Relaxed point defects in BeSiN2 (Pna21)

Each is one defect in a periodic cell, named by the atoms that it adds and removes. Nearby atoms may have rearranged, and its site needn't be the most stable one. Unless it was free, the lattice is the bulk crystal's, which may come from another functional.

One N vacancy (Be32N63Si32, charge +3), loosely relaxed in r2SCAN:
127
Lattice="0 5.7413 -9.3458 0 -5.7413 -9.3458 -9.9414 5.7413 0" pbc="T T T"
N -2.076 2.134 -16.933
N -4.569 3.57 -16.943
N -7.063 5.052 -16.941
N -9.485 6.524 -16.95
Si -2.968 0.687 -16.362
Si -5.406 2.163 -16.356
Be -0.435 -0.791 -16.34
Be -7.866 3.598 -16.349
Si -0.605 1.82 -16.214
N -0.418 -0.731 -14.557
N -2.873 0.708 -14.621
N -5.367 2.169 -14.61
N -0.386 2.174 -14.603
N -7.881 3.612 -14.551
N -2.912 3.601 -14.582
N -5.389 5.007 -14.587
N -7.849 6.448 -14.606
Si -2.08 -0.719 -14.02
Be -4.57 0.725 -14.013
Be -7.03 2.148 -14.022
Be -2.132 2.166 -13.982
Si -9.506 3.599 -13.99
Si -4.558 3.588 -14.016
Si -7.018 5.031 -14.021
Be -9.486 6.442 -13.985
N -2.103 -0.695 -12.276
N -7.019 2.12 -12.256
N -4.578 3.571 -12.269
N -7.06 5.047 -12.275
N -2.09 5.037 -12.272
N -9.518 6.49 -12.25
N -9.546 9.315 -12.298
N -4.546 0.73 -12.248
N -2.065 2.135 -12.245
N -4.564 6.47 -12.247
N -7.036 7.88 -12.248
N -9.561 3.554 -12.15
Si -0.488 -3.702 -11.752
Be -2.915 -2.153 -11.685
Be -5.376 -0.725 -11.676
Be -0.488 -0.608 -11.748
Si -7.867 0.707 -11.685
Si -2.918 0.724 -11.674
Si -5.377 2.145 -11.681
Si -0.426 2.17 -11.682
Be -7.722 3.574 -11.747
Be -2.904 3.589 -11.676
Be -5.377 5.023 -11.678
Si -7.871 6.47 -11.679
Si -9.505 3.62 -10.118
N -0.408 -3.587 -9.989
N -2.9 -2.137 -9.905
N -5.39 -0.735 -9.908
N -0.426 -0.696 -9.923
N -7.851 0.707 -9.937
N -2.873 0.699 -9.927
N -5.363 2.167 -9.934
N -0.389 2.179 -9.935
N -7.845 3.6 -9.931
N -2.905 3.607 -9.905
N -5.398 5.006 -9.904
N -0.417 5.017 -9.911
N -7.859 6.44 -9.93
N -2.881 6.445 -9.937
N -5.368 7.911 -9.934
N -7.877 9.352 -9.909
Be -2.082 -3.587 -9.38
Si -2.068 -0.721 -9.35
Be -9.514 0.728 -9.385
Be -4.558 0.715 -9.354
Be -7.032 2.142 -9.358
Si -4.547 3.588 -9.353
Si -7.033 5.034 -9.352
Si -2.062 5.024 -9.36
Be -4.57 6.463 -9.359
Si -9.514 9.34 -9.355
Si -4.552 -2.154 -9.349
Si -7.028 -0.718 -9.35
Be -2.07 2.157 -9.346
Be -9.52 6.485 -9.346
Be -7.043 7.902 -9.346
N -2.062 -0.699 -7.594
N -4.542 0.723 -7.582
N -2.059 2.14 -7.561
N -7.017 2.156 -7.572
N -4.573 3.575 -7.598
N -7.091 5.027 -7.6
N -2.084 5.052 -7.596
N -9.533 6.492 -7.557
N -4.576 6.476 -7.582
N -7.047 7.879 -7.568
N -9.544 9.33 -7.595
Be -2.916 -2.138 -6.991
Be -5.378 -0.727 -7.01
Si -7.842 0.731 -6.999
Si -2.921 0.73 -7.01
Si -5.351 2.139 -7.013
Si -0.427 2.195 -6.992
Be -2.905 3.588 -7.006
Be -5.359 5.026 -7.004
Si -7.88 6.467 -6.999
Be -0.578 -0.405 -6.893
Be -7.477 3.598 -6.88
N -0.428 -0.742 -5.271
N -2.876 0.695 -5.268
N -5.361 2.168 -5.267
N -7.869 3.613 -5.26
N -7.85 6.442 -5.259
N -0.387 2.187 -5.229
N -2.91 3.61 -5.241
N -5.392 5.004 -5.242
Si -2.083 -0.725 -4.664
Be -4.563 0.714 -4.669
Be -7.025 2.137 -4.656
Be -2.099 2.152 -4.683
Si -9.503 3.605 -4.688
Si -4.549 3.586 -4.669
Si -7.019 5.043 -4.657
Be -9.503 6.464 -4.676
N -2.101 2.118 -2.926
N -4.576 3.569 -2.925
N -7.057 5.034 -2.924
N -9.509 6.441 -2.929
Be -0.415 -0.741 -2.34
Si -2.938 0.7 -2.339
Si -5.395 2.153 -2.335
Be -7.861 3.589 -2.334

One N vacancy (Be32N63Si32, charge -3), loosely relaxed in r2SCAN:
127
Lattice="0 5.7413 -9.3458 0 -5.7413 -9.3458 -9.9414 5.7413 0" pbc="T T T"
N -2.066 2.193 -16.964
N -9.534 6.442 -16.985
N -4.608 3.575 -16.949
N -7.068 5.054 -16.935
Be -0.398 -0.646 -16.392
Si -2.836 0.795 -16.384
Si -5.393 2.141 -16.369
Be -7.878 3.604 -16.372
N -0.423 -0.735 -14.598
N -2.881 0.71 -14.621
N -5.364 2.176 -14.615
N -7.881 3.611 -14.593
N -2.909 3.628 -14.578
N -5.398 5.013 -14.583
N -7.849 6.463 -14.616
N -0.431 2.128 -14.523
Si -2.054 -0.695 -14.04
Be -4.531 0.727 -14.038
Be -7.045 2.152 -14.031
Be -2.023 2.155 -14.049
Si -9.527 3.601 -14.04
Si -4.544 3.595 -14.033
Si -7.048 5.043 -14.043
Be -9.552 6.504 -14.049
N -2.095 -0.696 -12.287
N -7.028 2.138 -12.257
N -9.555 3.564 -12.296
N -4.584 3.576 -12.28
N -7.067 5.04 -12.285
N -2.118 5.041 -12.255
N -9.53 9.331 -12.306
N -4.541 0.74 -12.247
N -2.074 2.143 -12.231
N -9.516 6.462 -12.235
N -4.558 6.477 -12.243
N -7.03 7.863 -12.225
Si -0.433 -3.605 -11.726
Be -2.896 -2.145 -11.687
Be -5.384 -0.712 -11.67
Be -0.404 -0.73 -11.667
Si -7.876 0.725 -11.682
Si -2.896 0.724 -11.682
Si -5.39 2.155 -11.69
Si -0.405 2.175 -11.738
Be -7.888 3.588 -11.677
Be -2.9 3.586 -11.679
Be -5.4 5.018 -11.681
Si -7.888 6.449 -11.678
N -0.445 -3.643 -10.031
N -0.391 2.157 -9.958
N -2.919 -2.126 -9.93
N -0.419 -0.771 -9.92
N -5.397 -0.736 -9.904
N -7.841 0.702 -9.949
N -2.873 0.691 -9.935
N -5.352 2.166 -9.946
N -7.897 3.58 -9.935
N -2.914 3.605 -9.908
N -5.415 4.993 -9.901
N -0.434 4.98 -9.937
N -7.852 6.423 -9.929
N -2.904 6.429 -9.942
N -5.367 7.911 -9.932
N -7.879 9.347 -9.907
Be -2.062 2.143 -9.361
Si -2.06 5.027 -9.353
Be -9.546 6.414 -9.353
Si -9.527 9.319 -9.359
Be -2.053 -3.593 -9.318
Si -4.546 -2.152 -9.341
Si -7.045 -0.71 -9.328
Si -2.043 -0.736 -9.337
Be -9.561 0.721 -9.325
Be -4.549 0.714 -9.345
Be -7.055 2.154 -9.336
Si -9.574 3.456 -9.258
Si -4.551 3.586 -9.348
Si -7.073 4.978 -9.337
Be -4.562 6.453 -9.331
Be -7.054 7.879 -9.341
N -2.146 -0.676 -7.602
N -4.534 0.734 -7.576
N -6.941 2.096 -7.598
N -2.062 2.14 -7.576
N -4.56 3.573 -7.599
N -7.099 4.991 -7.593
N -2.094 5.052 -7.611
N -9.536 6.434 -7.567
N -4.54 6.471 -7.57
N -7.043 7.846 -7.571
N -9.551 9.29 -7.612
Si -0.045 -3.016 -7.144
Be -2.84 -2.175 -7.024
Be -5.407 -0.712 -7.019
Si -2.91 0.726 -7.01
Si -7.959 0.794 -7.036
Si -5.362 2.143 -7.01
Si -0.417 2.13 -7.024
Be -2.884 3.618 -7.02
Be -5.38 5.017 -7.009
Si -7.899 6.413 -7.014
Be -0.524 -0.81 -6.896
Be -7.876 3.394 -6.89
N -2.895 0.713 -5.259
N -5.343 2.171 -5.259
N -0.393 2.177 -5.275
N -7.84 6.433 -5.263
N -0.45 -0.65 -5.153
N -2.903 3.619 -5.244
N -5.372 5.019 -5.233
N -7.788 3.601 -5.149
Si -9.529 3.57 -4.861
Si -2.071 -0.703 -4.651
Be -4.559 0.725 -4.674
Be -7.042 2.154 -4.65
Be -2.079 2.155 -4.688
Si -4.54 3.596 -4.678
Si -7.01 5.028 -4.652
Be -9.533 6.464 -4.662
N -2.082 2.131 -2.937
N -4.582 3.571 -2.929
N -7.038 5.06 -2.908
N -9.501 6.478 -2.924
Be -0.396 -0.743 -2.367
Be -7.895 3.598 -2.362
Si -2.915 0.72 -2.332
Si -5.398 2.152 -2.331

One N vacancy (Be32N63Si32, charge +1), loosely relaxed in r2SCAN:
127
Lattice="0 5.7413 -9.3458 0 -5.7413 -9.3458 -9.9414 5.7413 0" pbc="T T T"
N -1.985 2.09 -16.924
N -4.575 3.576 -16.942
N -7.148 5.082 -16.947
Si -5.388 2.155 -16.358
Be -0.573 -0.972 -16.261
Si -2.89 0.718 -16.347
Be -7.877 3.6 -16.349
N -0.434 -0.75 -14.599
N -2.874 0.7 -14.604
N -5.361 2.171 -14.611
N -0.378 2.16 -14.594
N -7.88 3.61 -14.588
N -2.903 3.601 -14.587
N -5.399 5.008 -14.588
N -7.869 6.451 -14.596
Si -2.08 -0.721 -14.005
Be -4.559 0.721 -14.017
Be -2.072 2.15 -14.018
Be -7.035 2.157 -14.029
Si -9.51 3.576 -14.022
Si -4.548 3.591 -14.025
Si -7.037 5.029 -14.026
Be -9.527 6.461 -14
N -2.091 -0.702 -12.266
N -7.025 2.147 -12.257
N -9.548 3.58 -12.28
N -4.571 3.577 -12.276
N -7.062 5.047 -12.278
N -2.087 5.041 -12.273
N -9.547 9.312 -12.27
N -4.547 0.737 -12.244
N -2.062 2.134 -12.245
N -9.522 6.473 -12.243
N -4.548 6.48 -12.246
N -7.035 7.88 -12.244
Si -0.431 -3.572 -11.714
Be -2.904 -2.152 -11.678
Be -5.383 -0.718 -11.68
Be -0.413 -0.715 -11.679
Si -7.857 0.728 -11.72
Si -2.909 0.719 -11.679
Si -0.424 2.15 -11.683
Si -5.385 2.159 -11.689
Be -7.859 3.6 -11.69
Be -2.897 3.589 -11.686
Be -5.38 5.026 -11.686
Si -7.878 6.462 -11.684
N -0.382 -3.573 -9.952
N -7.857 0.713 -9.956
N -2.905 -2.142 -9.902
N -5.407 -0.733 -9.898
N -0.422 -0.742 -9.909
N -2.88 0.697 -9.931
N -5.365 2.173 -9.939
N -0.396 2.172 -9.933
N -7.871 3.616 -9.921
N -2.902 3.608 -9.906
N -5.385 5.01 -9.91
N -0.413 5.014 -9.895
N -7.849 6.446 -9.936
N -2.87 6.442 -9.936
N -5.364 7.913 -9.933
N -7.884 9.353 -9.906
Be -9.523 0.714 -9.71
Be -7.039 2.172 -9.356
Si -9.504 3.594 -9.355
Si -4.548 3.59 -9.35
Si -7.025 5.033 -9.352
Si -2.066 5.024 -9.352
Be -9.525 6.456 -9.351
Be -2.062 -3.598 -9.346
Si -4.55 -2.15 -9.345
Si -7.05 -0.71 -9.345
Si -2.062 -0.723 -9.347
Be -4.563 0.72 -9.345
Be -2.076 2.145 -9.345
Be -4.554 6.465 -9.347
Be -7.039 7.895 -9.347
Si -9.517 9.321 -9.347
N -2.087 -0.707 -7.598
N -4.559 0.733 -7.573
N -2.069 2.121 -7.569
N -7.042 2.162 -7.586
N -9.522 3.57 -7.609
N -4.578 3.569 -7.6
N -2.079 5.03 -7.596
N -7.048 5.055 -7.603
N -9.512 6.466 -7.576
N -4.526 6.486 -7.573
N -7.033 7.889 -7.573
N -9.572 9.3 -7.592
Si -0.331 -3.61 -6.993
Be -2.872 -2.152 -7.005
Be -5.395 -0.703 -7.002
Be -0.41 -0.729 -7.011
Si -2.918 0.705 -7.009
Si -7.945 0.792 -6.996
Si -0.43 2.113 -7.008
Si -5.401 2.151 -7.01
Be -7.851 3.615 -7.014
Be -2.922 3.559 -7.002
Be -5.373 5.027 -7.01
Si -7.87 6.466 -7.012
N -2.883 0.694 -5.262
N -5.371 2.17 -5.263
N -0.395 2.161 -5.261
N -7.848 6.445 -5.263
N -0.419 -0.742 -5.237
N -7.873 3.612 -5.239
N -2.912 3.602 -5.235
N -5.388 5.008 -5.238
Si -2.062 -0.722 -4.678
Be -4.563 0.72 -4.672
Be -2.082 2.145 -4.675
Be -7.044 2.162 -4.667
Si -9.509 3.591 -4.672
Si -4.555 3.587 -4.671
Si -7.026 5.026 -4.681
Be -9.525 6.451 -4.683
N -2.068 2.136 -2.903
N -4.578 3.573 -2.922
N -7.059 5.042 -2.931
N -9.516 6.481 -2.892
Be -0.418 -0.73 -2.371
Si -2.91 0.716 -2.341
Si -5.394 2.154 -2.336
Be -7.867 3.59 -2.338

One N vacancy (Be32N63Si32, charge -1), loosely relaxed in r2SCAN:
127
Lattice="0 5.7413 -9.3458 0 -5.7413 -9.3458 -9.9414 5.7413 0" pbc="T T T"
N -1.974 2.199 -16.906
N -4.572 3.574 -16.946
N -7.063 5.045 -16.947
N -9.505 6.521 -16.942
Be -0.404 -0.67 -16.375
Si -2.841 0.777 -16.362
Si -5.383 2.151 -16.36
Be -7.866 3.589 -16.368
N -0.422 -0.744 -14.601
N -2.885 0.705 -14.613
N -5.364 2.173 -14.611
N -7.876 3.604 -14.597
N -2.91 3.609 -14.579
N -5.394 5.006 -14.583
N -7.846 6.441 -14.607
N -0.459 2.088 -14.506
Si -2.062 -0.709 -14.039
Be -4.547 0.722 -14.028
Be -2.073 2.134 -13.998
Be -7.044 2.152 -14.025
Si -9.52 3.586 -14.045
Si -4.547 3.591 -14.022
Si -7.038 5.023 -14.025
Be -9.547 6.452 -14.005
N -2.106 -0.694 -12.294
N -7.037 2.136 -12.254
N -9.555 3.567 -12.308
N -4.582 3.575 -12.272
N -7.066 5.035 -12.276
N -2.091 5.042 -12.277
N -9.543 9.315 -12.311
N -4.554 0.74 -12.247
N -2.08 2.141 -12.226
N -9.512 6.472 -12.247
N -4.549 6.474 -12.243
N -7.028 7.862 -12.229
Si -0.427 -3.597 -11.728
Be -2.895 -2.15 -11.695
Be -5.382 -0.715 -11.675
Be -0.421 -0.712 -11.714
Si -7.882 0.723 -11.685
Si -2.913 0.721 -11.685
Si -5.4 2.156 -11.685
Si -0.419 2.162 -11.716
Be -7.893 3.586 -11.683
Be -2.902 3.591 -11.679
Be -5.396 5.02 -11.676
Si -7.882 6.448 -11.677
N -0.426 -3.613 -10.017
N -0.456 -0.695 -10.001
N -0.396 2.176 -9.954
N -2.911 -2.13 -9.921
N -5.394 -0.736 -9.906
N -7.852 0.702 -9.942
N -2.898 0.704 -9.936
N -5.373 2.175 -9.937
N -7.913 3.591 -9.928
N -2.917 3.619 -9.907
N -5.419 5.003 -9.894
N -0.423 5.003 -9.925
N -7.856 6.431 -9.929
N -2.886 6.446 -9.939
N -5.363 7.913 -9.933
N -7.877 9.346 -9.915
Si -7.039 -0.715 -9.351
Si -2.057 -0.714 -9.373
Be -9.543 0.744 -9.354
Be -2.076 2.157 -9.365
Si -2.058 5.036 -9.354
Be -9.545 6.45 -9.383
Be -7.046 7.882 -9.35
Si -9.521 9.332 -9.366
Be -2.032 -3.577 -9.334
Si -4.544 -2.151 -9.347
Be -4.564 0.721 -9.35
Be -7.073 2.164 -9.349
Si -9.616 3.579 -9.34
Si -4.558 3.594 -9.347
Si -7.076 4.987 -9.337
Be -4.559 6.462 -9.341
N -2.076 -0.693 -7.613
N -4.545 0.738 -7.576
N -7.025 2.14 -7.57
N -2.064 2.142 -7.585
N -4.574 3.575 -7.597
N -7.12 4.987 -7.581
N -2.078 5.064 -7.608
N -9.528 6.46 -7.584
N -4.515 6.492 -7.573
N -7.03 7.852 -7.575
N -9.545 9.313 -7.615
Si -0.219 -3.397 -6.966
Be -2.864 -2.158 -7.012
Be -5.387 -0.718 -7.013
Be -0.463 -0.659 -7
Si -7.889 0.737 -7.011
Si -2.906 0.724 -7.019
Si -5.388 2.155 -7.01
Si -0.423 2.158 -7.029
Be -2.892 3.612 -7.018
Be -5.37 5.02 -7.002
Si -7.882 6.434 -7.01
Be -7.875 3.484 -6.851
N -0.423 -0.741 -5.255
N -2.875 0.697 -5.274
N -5.349 2.166 -5.262
N -0.388 2.161 -5.285
N -2.905 3.609 -5.251
N -7.843 6.432 -5.264
N -5.38 5.012 -5.235
N -7.802 3.592 -5.148
Si -9.507 3.529 -4.776
Si -2.059 -0.724 -4.677
Be -4.554 0.716 -4.674
Be -2.075 2.151 -4.692
Si -4.541 3.59 -4.676
Be -9.519 6.447 -4.685
Be -7.022 2.136 -4.642
Si -7.012 5.029 -4.646
N -2.075 2.133 -2.935
N -4.579 3.569 -2.928
N -7.048 5.054 -2.906
N -9.511 6.468 -2.933
Be -0.399 -0.732 -2.362
Be -7.881 3.591 -2.355
Si -2.904 0.721 -2.342
Si -5.392 2.149 -2.333

One N vacancy (Be32N63Si32, charge +2, atomic moments summing to 0.5 μB), loosely relaxed in r2SCAN:
127
Lattice="0 5.7413 -9.3458 0 -5.7413 -9.3458 -9.9414 5.7413 0" pbc="T T T"
N -7.123 5.055 -16.957
N -2.034 2.105 -16.935
N -4.58 3.576 -16.944
Si -5.393 2.152 -16.355
Si -2.911 0.708 -16.343
Be -7.878 3.58 -16.346
Be -0.6 -1.015 -16.25
N -0.433 -0.749 -14.605
N -2.874 0.702 -14.604
N -5.362 2.169 -14.609
N -0.386 2.171 -14.596
N -7.879 3.608 -14.588
N -2.907 3.603 -14.587
N -5.395 5.006 -14.587
N -7.858 6.445 -14.595
Si -2.081 -0.72 -14.002
Be -4.563 0.72 -14.014
Be -2.101 2.148 -13.997
Be -7.033 2.152 -14.028
Si -9.51 3.574 -14.021
Si -4.55 3.586 -14.019
Si -7.026 5.007 -14.01
Be -9.534 6.452 -14.01
N -2.09 -0.701 -12.265
N -7.024 2.146 -12.258
N -9.546 3.582 -12.281
N -4.571 3.576 -12.273
N -7.062 5.043 -12.274
N -2.088 5.041 -12.271
N -9.52 6.476 -12.255
N -9.546 9.311 -12.267
N -4.548 0.736 -12.244
N -2.064 2.134 -12.244
N -4.55 6.477 -12.246
N -7.035 7.879 -12.244
Si -0.437 -3.567 -11.723
Be -2.906 -2.152 -11.681
Be -5.378 -0.718 -11.684
Be -0.414 -0.713 -11.683
Si -7.851 0.729 -11.725
Si -2.911 0.718 -11.677
Si -0.426 2.147 -11.682
Si -5.384 2.158 -11.687
Be -7.859 3.595 -11.689
Be -2.898 3.589 -11.683
Be -5.377 5.026 -11.682
Si -7.877 6.461 -11.682
N -0.39 -3.577 -9.957
N -7.855 0.71 -9.957
N -2.907 -2.14 -9.905
N -5.403 -0.732 -9.903
N -0.421 -0.744 -9.91
N -2.88 0.698 -9.93
N -5.365 2.173 -9.937
N -0.394 2.168 -9.934
N -7.871 3.608 -9.917
N -2.9 3.607 -9.906
N -5.387 5.009 -9.91
N -0.416 5.009 -9.897
N -7.852 6.444 -9.935
N -2.872 6.443 -9.937
N -5.365 7.912 -9.932
N -7.883 9.349 -9.906
Be -9.527 0.703 -9.797
Be -2.075 -3.595 -9.369
Si -4.552 -2.151 -9.351
Si -7.044 -0.717 -9.366
Be -4.56 0.72 -9.35
Be -7.034 2.166 -9.371
Si -9.507 3.587 -9.377
Si -4.545 3.592 -9.355
Si -7.026 5.03 -9.353
Si -2.068 5.025 -9.355
Be -9.524 6.454 -9.352
Si -2.064 -0.721 -9.35
Be -2.075 2.145 -9.347
Be -4.558 6.463 -9.349
Be -7.039 7.89 -9.347
Si -9.517 9.318 -9.349
N -2.086 -0.708 -7.595
N -4.553 0.733 -7.571
N -2.065 2.125 -7.569
N -7.026 2.161 -7.586
N -9.52 3.562 -7.617
N -4.571 3.576 -7.602
N -7.054 5.044 -7.601
N -2.078 5.038 -7.596
N -9.511 6.463 -7.576
N -4.537 6.482 -7.574
N -7.036 7.882 -7.571
N -9.569 9.299 -7.591
Be -2.92 -2.12 -7
Be -5.355 -0.715 -6.995
Be -0.419 -0.693 -7.003
Si -2.912 0.711 -7.008
Si -7.757 0.755 -6.954
Si -0.428 2.111 -7.007
Si -5.369 2.162 -7.006
Be -7.845 3.614 -7.004
Be -2.92 3.561 -7.002
Be -5.377 5.026 -7.01
Si -7.869 6.46 -7.01
Si -0.482 -3.44 -6.943
N -2.881 0.695 -5.262
N -5.367 2.173 -5.262
N -0.394 2.16 -5.26
N -7.849 6.442 -5.26
N -0.421 -0.743 -5.237
N -7.871 3.609 -5.239
N -2.909 3.605 -5.237
N -5.386 5.008 -5.239
Si -2.065 -0.72 -4.672
Be -4.559 0.72 -4.668
Be -2.083 2.147 -4.675
Be -7.032 2.175 -4.654
Si -9.496 3.605 -4.656
Si -4.55 3.592 -4.668
Si -7.021 5.027 -4.68
Be -9.522 6.455 -4.681
N -2.072 2.136 -2.907
N -4.578 3.572 -2.922
N -7.058 5.04 -2.931
N -9.518 6.48 -2.881
Be -0.424 -0.736 -2.37
Si -2.914 0.717 -2.343
Si -5.393 2.152 -2.334
Be -7.863 3.588 -2.336

One N vacancy (Be32N63Si32, charge -2, atomic moments summing to 0.5 μB), loosely relaxed in r2SCAN:
127
Lattice="0 5.7413 -9.3458 0 -5.7413 -9.3458 -9.9414 5.7413 0" pbc="T T T"
N -9.518 6.529 -16.957
N -2.013 2.205 -16.944
N -4.59 3.575 -16.946
N -7.07 5.049 -16.943
Be -0.397 -0.636 -16.382
Si -2.829 0.793 -16.375
Si -5.388 2.146 -16.363
Be -7.871 3.593 -16.37
N -0.419 -0.731 -14.602
N -2.875 0.715 -14.618
N -0.427 2.135 -14.559
N -5.363 2.176 -14.611
N -7.877 3.609 -14.596
N -2.91 3.622 -14.577
N -5.397 5.01 -14.582
N -7.846 6.452 -14.613
Si -2.054 -0.697 -14.039
Be -4.534 0.728 -14.034
Be -7.044 2.154 -14.027
Be -2.031 2.154 -14.039
Si -9.523 3.6 -14.047
Si -4.544 3.595 -14.026
Si -7.043 5.033 -14.032
Be -9.552 6.495 -14.044
N -2.094 -0.697 -12.286
N -7.032 2.136 -12.253
N -9.557 3.562 -12.306
N -4.583 3.574 -12.274
N -7.07 5.034 -12.278
N -2.109 5.041 -12.26
N -9.537 9.318 -12.311
N -4.543 0.739 -12.246
N -2.072 2.142 -12.234
N -9.518 6.462 -12.241
N -4.559 6.474 -12.242
N -7.033 7.861 -12.227
Si -0.436 -3.611 -11.748
Be -2.896 -2.148 -11.692
Be -5.381 -0.714 -11.673
Be -0.407 -0.734 -11.676
Si -7.88 0.722 -11.683
Si -2.899 0.722 -11.684
Si -5.394 2.153 -11.686
Si -0.41 2.164 -11.724
Be -7.894 3.582 -11.678
Be -2.9 3.587 -11.679
Be -5.4 5.017 -11.678
Si -7.889 6.446 -11.676
N -0.454 -3.664 -10.057
N -0.391 2.156 -9.951
N -2.917 -2.132 -9.927
N -0.426 -0.773 -9.92
N -5.396 -0.738 -9.905
N -7.848 0.698 -9.945
N -2.876 0.692 -9.936
N -5.36 2.167 -9.94
N -7.909 3.575 -9.922
N -2.914 3.609 -9.906
N -5.422 4.993 -9.898
N -0.426 4.984 -9.93
N -7.857 6.421 -9.927
N -2.902 6.433 -9.941
N -5.367 7.911 -9.932
N -7.877 9.342 -9.912
Be -2.067 2.146 -9.359
Si -2.059 5.03 -9.354
Be -9.544 6.415 -9.354
Si -9.523 9.318 -9.361
Be -2.054 -3.594 -9.338
Si -4.546 -2.153 -9.344
Si -7.043 -0.716 -9.343
Si -2.05 -0.734 -9.342
Be -9.554 0.726 -9.343
Be -4.554 0.715 -9.345
Be -7.062 2.153 -9.338
Si -9.599 3.443 -9.304
Si -4.554 3.588 -9.345
Si -7.079 4.977 -9.335
Be -4.564 6.454 -9.336
Be -7.051 7.877 -9.345
N -2.112 -0.683 -7.598
N -4.543 0.738 -7.575
N -6.989 2.126 -7.577
N -2.063 2.142 -7.578
N -4.566 3.575 -7.596
N -7.102 4.992 -7.584
N -2.08 5.063 -7.61
N -9.537 6.439 -7.562
N -4.521 6.487 -7.572
N -7.037 7.848 -7.572
N -9.547 9.306 -7.613
Si -0.146 -3.145 -7.149
Be -2.853 -2.161 -7.016
Be -5.396 -0.715 -7.015
Si -2.91 0.725 -7.013
Si -7.917 0.76 -7.024
Si -0.42 2.145 -7.023
Si -5.379 2.152 -7.008
Be -2.885 3.619 -7.018
Be -5.371 5.023 -7.006
Si -7.892 6.422 -7.009
Be -0.483 -0.747 -6.901
Be -7.879 3.478 -6.872
N -2.891 0.708 -5.265
N -5.347 2.172 -5.259
N -0.392 2.174 -5.277
N -7.838 6.435 -5.261
N -0.442 -0.675 -5.175
N -7.798 3.6 -5.152
N -2.904 3.621 -5.247
N -5.375 5.019 -5.233
Si -9.52 3.566 -4.813
Si -2.07 -0.707 -4.658
Be -4.559 0.722 -4.673
Be -2.083 2.156 -4.694
Si -4.54 3.596 -4.676
Be -9.524 6.46 -4.67
Be -7.033 2.147 -4.649
Si -7.01 5.029 -4.65
N -2.086 2.129 -2.946
N -4.581 3.57 -2.927
N -7.043 5.056 -2.907
N -9.502 6.468 -2.934
Be -0.397 -0.74 -2.365
Be -7.888 3.592 -2.36
Si -2.916 0.72 -2.337
Si -5.399 2.151 -2.332

One Si vacancy (Be32N64Si31, charge -4), loosely relaxed in r2SCAN:
127
Lattice="0 5.7413 -9.3458 0 -5.7413 -9.3458 -9.9414 5.7413 0" pbc="T T T"
N -4.581 3.577 -16.95
N -7.067 5.041 -16.953
N -2.071 2.148 -16.911
N -9.523 6.472 -16.913
Be -0.404 -0.704 -16.361
Si -2.897 0.737 -16.368
Si -5.392 2.156 -16.368
Be -7.877 3.591 -16.36
N -0.428 -0.75 -14.586
N -2.89 0.693 -14.618
N -0.441 2.104 -14.58
N -5.36 2.177 -14.619
N -7.886 3.609 -14.588
N -2.909 3.616 -14.573
N -5.398 5.004 -14.591
N -7.847 6.444 -14.623
Si -2.065 -0.716 -14.019
Be -4.552 0.719 -14.02
Be -7.048 2.144 -14.019
Be -2.063 2.135 -14.011
Si -9.528 3.58 -13.984
Si -4.548 3.593 -14.019
Si -7.044 5.029 -14.021
Be -9.544 6.462 -14.012
N -2.121 -0.702 -12.294
N -4.548 0.74 -12.255
N -7.019 2.115 -12.28
N -9.551 3.566 -12.264
N -4.582 3.573 -12.275
N -2.108 5.049 -12.264
N -7.048 5.06 -12.293
N -9.499 6.487 -12.271
N -4.544 6.49 -12.255
N -9.55 9.314 -12.335
N -2.071 2.128 -12.236
N -7.028 7.873 -12.245
Be -2.879 -2.151 -11.679
Be -5.387 -0.711 -11.684
Si -7.888 0.733 -11.682
Si -2.907 0.708 -11.66
Si -5.402 2.152 -11.675
Si -0.407 2.16 -11.71
Be -2.896 3.59 -11.674
Be -5.392 5.03 -11.663
Si -7.88 6.45 -11.677
Si -0.419 -3.571 -11.567
Be -0.388 -0.725 -11.589
Be -7.88 3.584 -11.589
N -0.478 -0.566 -9.989
N -0.392 2.198 -9.96
N -7.705 3.56 -9.988
N -0.518 -3.749 -9.94
N -2.911 -2.125 -9.92
N -5.399 -0.738 -9.912
N -7.844 0.692 -9.945
N -2.927 0.699 -9.922
N -5.32 2.152 -9.943
N -2.908 3.608 -9.909
N -5.37 5.037 -9.902
N -0.426 4.98 -9.923
N -7.828 6.443 -9.942
N -2.929 6.424 -9.933
N -5.36 7.924 -9.939
N -7.88 9.344 -9.918
Be -2.008 -3.575 -9.36
Si -4.529 -2.142 -9.358
Si -7.043 -0.714 -9.363
Si -1.976 -0.724 -9.377
Be -4.548 0.726 -9.357
Be -9.564 0.791 -9.363
Be -2.069 2.135 -9.371
Be -7.11 2.211 -9.368
Si -4.561 3.599 -9.365
Si -7.084 4.942 -9.382
Si -2.059 5.036 -9.367
Be -9.556 6.386 -9.384
Be -4.563 6.447 -9.355
Be -7.047 7.873 -9.362
Si -9.526 9.33 -9.366
N -2.097 -0.706 -7.604
N -4.549 0.735 -7.571
N -7.028 2.128 -7.574
N -2.058 2.134 -7.578
N -4.577 3.571 -7.605
N -7.045 5.048 -7.608
N -2.093 5.049 -7.608
N -9.513 6.492 -7.576
N -4.545 6.484 -7.571
N -7.032 7.879 -7.576
N -9.548 9.316 -7.609
N -9.518 3.612 -7.249
Si -0.398 -3.539 -7.044
Be -2.875 -2.146 -7.021
Be -5.387 -0.715 -7.021
Be -0.39 -0.747 -7.036
Si -7.891 0.733 -7.027
Si -2.899 0.705 -7.028
Si -0.412 2.148 -7.019
Si -5.402 2.153 -7.026
Be -7.91 3.597 -7.047
Be -2.898 3.592 -7.027
Be -5.401 5.028 -7.031
Si -7.881 6.441 -7.033
N -2.89 0.705 -5.271
N -5.356 2.172 -5.271
N -0.396 2.177 -5.272
N -2.912 3.61 -5.254
N -7.842 6.435 -5.276
N -0.444 -0.681 -5.198
N -7.823 3.596 -5.198
N -5.388 5.012 -5.239
Si -9.529 3.576 -4.83
Si -2.061 -0.703 -4.663
Be -4.555 0.727 -4.678
Be -7.043 2.158 -4.669
Be -2.066 2.154 -4.664
Si -4.548 3.593 -4.681
Si -7.032 5.019 -4.668
Be -9.538 6.469 -4.653
N -2.068 2.147 -2.923
N -4.585 3.574 -2.936
N -7.056 5.051 -2.922
N -9.507 6.494 -2.915
Be -0.392 -0.711 -2.361
Be -7.891 3.593 -2.375
Si -2.898 0.742 -2.325
Si -5.396 2.155 -2.339
